Relaxed crystal structures

ZrO2 (P21/c), relaxed in PBE:
{"group": "P2_1/c", "cell": {"a": 5.191, "b": 5.24, "c": 5.381, "beta": 99.69}, "sites": [["Zr", "4e", 0.2756, 0.0439, 0.2101], ["O", "4e", 0.0644, 0.3251, 0.351], ["O", "4e", 0.4512, 0.7566, 0.4752]]}

ZrO2 (I41/amd), relaxed in PBE:
{"group": "I4_1/amd", "origin": 1, "cell": {"a": 4.031, "c": 10.762}, "sites": [["Zr", "4a", 0, 0, 0], ["O", "8e", 0, 0, 0.2012]]}

ZrO2 (I4/m), relaxed in PBE:
{"group": "I4/m", "cell": {"a": 10.987, "c": 3.278}, "sites": [["Zr", "8h", 0.3451, 0.161, 0], ["O", "8h", 0.1606, 0.2195, 0], ["O", "8h", 0.5355, 0.1648, 0]]}

ZrO2 (P42/m), relaxed in PBE:
{"group": "P4_2/m", "cell": {"a": 10.599, "c": 3.276}, "sites": [["Zr", "2c", 0.5, 0, 0.5], ["Zr", "4j", 0.2313, 0.0059, 0], ["O", "4j", 0.0924, 0.1471, 0], ["O", "4j", 0.4086, 0.9119, 0], ["O", "4j", 0.3226, 0.0922, 0.5]]}

ZrO2 (I4/mmm), relaxed in PBE:
{"group": "I4/mmm", "cell": {"a": 11.567, "c": 4.036}, "sites": [["Zr", "8h", 0.1672, 0.1672, 0], ["O", "8h", 0.2987, 0.2987, 0], ["O", "8i", 0.1961, 0, 0]]}

ZrO2 (P63/mmc), relaxed in PBE:
{"group": "P6_3/mmc", "cell": {"a": 11.967, "c": 4.03}, "sites": [["Zr", "6h", 0.4343, 0.8686, 0.25], ["O", "6h", 0.5387, 0.0774, 0.25], ["O", "6h", 0.246, 0.492, 0.25]]}

ZrO2 (Cmcm), relaxed in PBE:
{"group": "Cmcm", "cell": {"a": 12.853, "b": 18.174, "c": 3.956}, "sites": [["Zr", "4c", 0, 0.4256, 0.25], ["Zr", "8g", 0.158, 0.2878, 0.25], ["O", "4c", 0, 0.5441, 0.25], ["O", "4c", 0, 0.292, 0.25], ["O", "8g", 0.153, 0.3922, 0.25], ["O", "8g", 0.3194, 0.2473, 0.25]]}

ZrO2 (Imma), relaxed in PBE:
{"group": "Imma", "cell": {"a": 12.784, "b": 4.028, "c": 11.187}, "sites": [["Zr", "8i", 0.1459, 0.25, 0.1206], ["O", "8i", 0.1583, 0.25, 0.9288], ["O", "4e", 0, 0.25, 0.1755], ["O", "4c", 0.25, 0.25, 0.25]]}

ZrO2 (Pmma), relaxed in PBE:
{"group": "Pmma", "cell": {"a": 4.037, "b": 9.745, "c": 10.383}, "sites": [["Zr", "4k", 0.25, 0.1903, 0.1296], ["Zr", "2f", 0.25, 0.5, 0.3696], ["O", "4k", 0.25, 0.2048, 0.9237], ["O", "2e", 0.25, 0, 0.1921], ["O", "4k", 0.25, 0.3341, 0.2624], ["O", "2f", 0.25, 0.5, 0.5767]]}

ZrO2 (Fd-3m), relaxed in PBE:
{"group": "Fd-3m", "origin": 2, "cell": {"a": 9.081}, "sites": [["Zr", "8a", 0.125, 0.125, 0.125], ["O", "16c", 0, 0, 0]]}

ZrO2 (Cmcm), relaxed in PBE:
{"group": "Cmcm", "cell": {"a": 9.471, "b": 21.19, "c": 4.044}, "sites": [["Zr", "4c", 0, 0.4362, 0.25], ["Zr", "8g", 0.2972, 0.31, 0.25], ["O", "4c", 0, 0.5377, 0.25], ["O", "8g", 0.2225, 0.2149, 0.25], ["O", "4c", 0, 0.8293, 0.25], ["O", "8g", 0.1698, 0.3831, 0.25]]}
